Relaxed surfaces of KP6Ga5Sn (R3m)

Miller indices refer to the conventional cell with roughly a = 3.9 Å, c = 66.6 Å. A slab's termination, or an adsorbate's site, needn't be the most stable one. Unless it was free, the lattice is the bulk crystal's, which may come from another functional.

A (0001) slab (10 Ga, 2 K, 12 P and 2 Sn atoms), relaxed in r2SCAN with the first 16 atoms held:
26
Lattice="3.8752 0 0 0 6.7121 0 0 0 37.7262" pbc="T T F"
P 0 2.237 13.235
P 1.938 5.593 13.235
Ga 0 0 13.984
Ga 1.938 3.356 13.984
P 0 0 16.376
P 1.938 3.356 16.376
Ga 1.938 1.119 17.13
Ga 0 4.475 17.13
P 1.938 1.119 19.522
P 0 4.475 19.522
Ga 0 2.237 20.275
Ga 1.938 5.593 20.275
P 0 2.237 22.668
P 1.938 5.593 22.668
Ga 0 0 23.432
Ga 1.938 3.356 23.432
K 0 0.055 7.942
P 1.938 1.132 10.04
P 0 4.463 9.965
Ga 0 2.265 10.841
Ga 1.938 5.567 10.845
Sn 1.938 3.379 26.109
Sn 0 6.692 26.12
P 1.938 1.12 27.325
P 0 4.477 27.369
K 0 2.197 29.601

A (11-20) slab (30 Ga, 6 K, 36 P and 6 Sn atoms), relaxed in r2SCAN:
78
Lattice="6.7121 0 0 2.2374 22.1662 0 0 0 25.2481" pbc="T T F"
K 0.152 0.321 7.113
P 2.266 5.553 7.624
P 6.761 8.637 7.63
P 4.553 11.768 7.624
P 2.35 14.888 7.591
P 4.321 19.527 7.589
P 4.412 2.293 7.737
Sn 6.423 18.292 7.846
Ga 2.518 12.656 8.245
Ga 7.029 15.697 8.246
Ga 2.477 3.349 8.314
Ga 6.936 6.403 8.276
Ga 4.733 9.53 8.252
K 5.557 21.991 9.493
Ga 3.305 15.665 9.646
Sn 3.37 18.327 9.568
P 7.815 19.517 9.601
P 1.042 2.16 9.711
Ga 5.514 2.992 9.701
Ga 3.282 6.177 9.678
Ga 1.051 9.313 9.666
Ga 5.536 12.436 9.669
P 5.504 5.386 9.773
P 3.285 8.551 9.767
P 7.777 11.689 9.763
P 5.529 14.811 9.773
P 2.174 5.386 11.629
P 6.663 8.545 11.635
P 4.439 11.699 11.643
P 2.22 14.865 11.624
Sn 6.711 18.318 11.617
P 4.448 19.488 11.627
K 8.901 21.993 11.591
P 4.408 2.134 11.653
Ga 2.188 2.985 11.691
Ga 6.651 6.154 11.706
Ga 4.428 9.315 11.705
Ga 2.207 12.478 11.696
Ga 6.693 15.639 11.692
Ga 3.295 6.154 13.542
Ga 1.072 9.315 13.543
P 1.052 2.134 13.595
Ga 5.544 2.985 13.557
P 5.53 5.386 13.619
P 3.306 8.545 13.613
P 7.795 11.699 13.605
Ga 5.563 12.478 13.552
P 5.577 14.865 13.624
Ga 3.337 15.639 13.556
Sn 3.354 18.318 13.632
P 7.804 19.488 13.621
K 5.545 21.993 13.657
P 4.398 2.16 15.537
Ga 2.158 2.992 15.547
P 2.148 5.386 15.475
P 6.641 8.551 15.481
P 4.421 11.689 15.485
P 2.173 14.811 15.475
Ga 6.638 6.177 15.57
Ga 4.407 9.313 15.582
Ga 2.18 12.436 15.579
Ga 6.661 15.665 15.602
P 4.459 19.517 15.647
Sn 6.726 18.327 15.68
K 8.913 21.991 15.755
Ga 5.833 3.349 16.934
Ga 3.58 6.403 16.972
Ga 1.377 9.53 16.996
Ga 5.874 12.656 17.003
Ga 3.672 15.697 17.002
Sn 3.067 18.292 17.402
P 1.056 2.293 17.511
P 5.622 5.553 17.624
P 3.405 8.637 17.618
P 1.197 11.768 17.624
P 5.706 14.888 17.657
P 7.677 19.527 17.66
K 3.508 0.321 18.135

A (11-20) slab (30 Ga, 6 K, 36 P and 6 Sn atoms), relaxed in r2SCAN:
78
Lattice="6.7121 0 0 2.2374 22.1662 0 0 0 25.2481" pbc="T T F"
K 0.119 0.225 7.143
P 2.265 5.553 7.626
P 6.763 8.639 7.632
P 4.557 11.773 7.624
P 2.361 14.892 7.591
P 4.319 19.508 7.576
P 4.404 2.287 7.753
Sn 6.464 18.315 7.763
Ga 2.523 12.662 8.246
Ga 7.038 15.718 8.229
Ga 2.465 3.348 8.315
Ga 6.936 6.406 8.277
Ga 4.735 9.536 8.252
K 5.547 21.969 9.495
Ga 3.312 15.669 9.645
Sn 3.369 18.329 9.562
P 7.806 19.504 9.599
P 1.033 2.153 9.705
Ga 5.508 2.994 9.712
Ga 3.282 6.181 9.679
Ga 1.053 9.319 9.667
Ga 5.544 12.451 9.665
P 5.504 5.388 9.774
P 3.287 8.555 9.766
P 7.781 11.694 9.763
P 5.541 14.829 9.767
P 2.173 5.385 11.629
P 6.665 8.551 11.636
P 4.445 11.708 11.64
P 2.226 14.871 11.624
Sn 6.704 18.324 11.617
P 4.441 19.489 11.624
K 8.893 21.98 11.59
P 4.4 2.132 11.657
Ga 2.177 2.984 11.686
Ga 6.651 6.158 11.708
Ga 4.431 9.324 11.703
Ga 2.211 12.486 11.697
Ga 6.698 15.645 11.692
Ga 3.295 6.158 13.54
Ga 1.075 9.324 13.545
P 1.044 2.132 13.591
Ga 5.533 2.984 13.562
P 5.529 5.385 13.619
P 3.309 8.551 13.612
P 7.801 11.708 13.608
Ga 5.567 12.486 13.552
P 5.582 14.871 13.624
Ga 3.342 15.645 13.556
Sn 3.348 18.324 13.631
P 7.798 19.489 13.624
K 5.537 21.98 13.659
P 4.389 2.153 15.543
Ga 2.152 2.994 15.536
P 2.148 5.388 15.474
P 6.643 8.555 15.482
P 4.425 11.694 15.485
P 2.185 14.829 15.482
Ga 6.638 6.181 15.569
Ga 4.409 9.319 15.581
Ga 2.187 12.451 15.583
Ga 6.668 15.669 15.603
P 4.45 19.504 15.649
Sn 6.725 18.329 15.686
K 8.903 21.969 15.753
Ga 5.821 3.348 16.933
Ga 3.58 6.406 16.971
Ga 1.379 9.536 16.996
Ga 5.879 12.662 17.002
Ga 3.682 15.718 17.019
P 1.048 2.287 17.495
Sn 3.108 18.315 17.485
P 5.621 5.553 17.622
P 3.407 8.639 17.616
P 1.201 11.773 17.624
P 5.717 14.892 17.657
P 7.675 19.508 17.672
K 3.475 0.225 18.105

A (0001) slab (5 Ga, 1 K, 6 P and 1 Sn atoms), relaxed in r2SCAN with the first 7 atoms held:
13
Lattice="3.8752 0 0 -1.9376 3.356 0 0 0 35.1196" pbc="T T F"
P 0 2.237 13.235
Ga 0 0 13.984
P 0 0 16.376
Ga 1.938 1.119 17.13
P 1.938 1.119 19.522
Ga 0 2.237 20.275
P 0 2.237 22.668
K 0 0 7.842
P 1.938 1.119 10.018
Ga 0 2.237 10.872
Ga 0 0 23.443
Sn 0 0 26.107
P 1.938 1.119 27.258

A (0 1 -1 26) slab (30 Ga, 6 K, 36 P and 6 Sn atoms), relaxed in r2SCAN with the first 26 atoms held:
78
Lattice="3.8752 0 0 0 36.5694 0 0 0 26.8377" pbc="T T F"
K 0 31.229 11.848
Ga 0 20.163 12.092
P 1.938 18.81 12.162
Sn 1.938 24.456 12.188
Ga 0 14.69 12.294
P 1.938 13.344 12.372
Ga 0 9.225 12.504
P 0 26.09 12.488
P 1.938 7.878 12.583
Ga 0 3.759 12.714
P 1.938 2.415 12.797
Ga 0 34.87 12.935
P 1.938 33.479 12.955
K 1.938 28.56 13.883
Ga 1.938 17.493 14.126
P 0 16.141 14.197
Sn 0 21.786 14.222
Ga 1.938 12.021 14.328
P 0 10.675 14.407
Ga 1.938 6.555 14.538
P 1.938 23.421 14.522
P 0 5.209 14.617
Ga 1.938 1.089 14.748
P 0 36.315 14.831
P 0 30.81 14.989
Ga 1.938 32.201 14.969
K 0 0.013 7.683
P 1.938 24.093 7.986
P 1.938 18.528 8.136
Sn 1.938 30.314 8.092
P 1.938 13.063 8.343
P 0 31.872 8.378
P 1.938 7.615 8.536
Ga 0 25.248 8.571
Ga 0 19.679 8.677
P 1.938 2.239 8.789
Ga 0 14.218 8.882
Ga 0 8.773 9.087
Ga 0 3.395 9.295
K 1.938 33.812 9.866
Ga 1.938 22.863 10.014
P 0 21.501 10.118
Ga 1.938 17.39 10.227
Sn 0 27.33 10.203
P 0 16.031 10.332
Ga 1.938 11.937 10.438
P 1.938 28.922 10.426
P 0 10.573 10.545
Ga 1.938 6.504 10.636
P 0 5.141 10.77
P 0 36.154 10.85
Ga 1.938 0.926 10.959
K 0 25.737 15.857
P 1.938 13.512 16.2
Ga 0 14.874 16.22
Sn 1.938 19.072 16.292
P 1.938 8.038 16.403
Ga 0 9.391 16.435
P 0 20.736 16.541
P 1.938 2.582 16.614
Ga 0 3.923 16.658
P 1.938 33.684 16.848
Ga 0 35.021 16.874
P 1.938 28.146 17.01
Ga 0 29.553 17.092
Ga 1.938 11.796 17.766
Ga 1.938 6.337 17.997
Ga 1.938 0.876 18.213
P 0 10.701 18.419
Sn 0 16.487 18.378
Ga 1.938 31.974 18.438
P 0 5.247 18.638
P 1.938 18.089 18.643
Ga 1.938 26.475 18.627
K 1.938 22.746 18.701
P 0 36.364 18.855
P 0 25.307 19.108
P 0 30.888 19.08

A (11-26) slab (30 Ga, 6 K, 36 P and 6 Sn atoms), relaxed in r2SCAN with the first 31 atoms held:
78
Lattice="6.7121 0 0 2.2374 22.5024 0 0 0 27.7988" pbc="T T F"
P 1.119 11.23 11.711
Ga 5.593 11.972 11.841
P 4.475 1.54 11.984
Ga 2.237 2.355 12.126
P 5.593 14.329 12.253
Ga 3.356 15.082 12.384
P 2.237 4.703 12.537
Ga 6.712 5.441 12.666
Sn 3.356 17.72 12.845
P 6.712 7.798 13.078
P 7.831 18.931 13.057
Ga 4.475 8.54 13.207
K 5.593 21.499 13.506
P 4.475 10.896 13.619
Ga 2.237 11.638 13.749
P 1.119 1.207 13.892
Ga 5.593 2.022 14.035
P 2.237 13.996 14.161
Ga 6.712 14.748 14.293
P 5.593 4.37 14.445
Ga 3.356 5.107 14.574
Sn 6.712 17.387 14.754
P 3.356 7.464 14.986
P 4.475 18.597 14.966
Ga 1.119 8.206 15.116
K 2.237 21.165 15.415
P 1.119 10.563 15.528
Ga 5.593 11.305 15.658
P 4.475 0.873 15.801
Ga 2.237 1.688 15.944
P 5.593 13.662 16.07
K 5.005 5.178 7.014
P 4.489 2.316 8.113
P 2.264 5.482 8.638
Sn 3.225 18.013 8.831
Ga 2.529 3.146 8.911
P 7.793 19.337 8.94
K 5.592 21.952 8.963
P 6.805 8.613 9.127
Ga 7.021 6.342 9.483
P 4.624 11.696 9.671
Ga 4.767 9.397 9.894
P 1.109 1.788 10.088
Ga 5.587 2.606 10.172
P 2.394 14.805 10.204
Ga 2.582 12.478 10.396
P 5.568 4.991 10.638
Ga 3.349 5.794 10.756
Sn 6.737 18.165 10.818
Ga 7.052 15.544 10.929
P 4.39 19.1 10.979
P 3.33 8.127 11.177
K 2.172 21.591 11.247
Ga 1.103 8.907 11.278
Ga 3.366 14.456 16.105
P 2.202 4.041 16.33
Ga 6.688 4.809 16.52
Sn 3.268 17.037 16.665
P 6.681 7.148 16.881
P 7.728 18.241 16.943
Ga 4.447 7.892 17.074
Ga 5.896 1.795 17.396
P 4.467 10.234 17.425
Ga 2.249 11.01 17.613
P 1.114 0.631 17.73
P 2.344 13.364 17.92
Ga 3.63 4.805 17.976
K 5.727 20.99 18.008
Ga 6.847 14.086 18.118
P 5.678 3.848 18.444
Ga 1.411 7.909 18.533
Sn 6.815 16.674 18.805
P 3.442 6.898 18.973
P 4.238 16.741 19.014
Ga 5.903 11.023 19.074
Ga 4.044 14.376 19.185
P 1.229 10.014 19.507
P 5.8 13.136 20.026
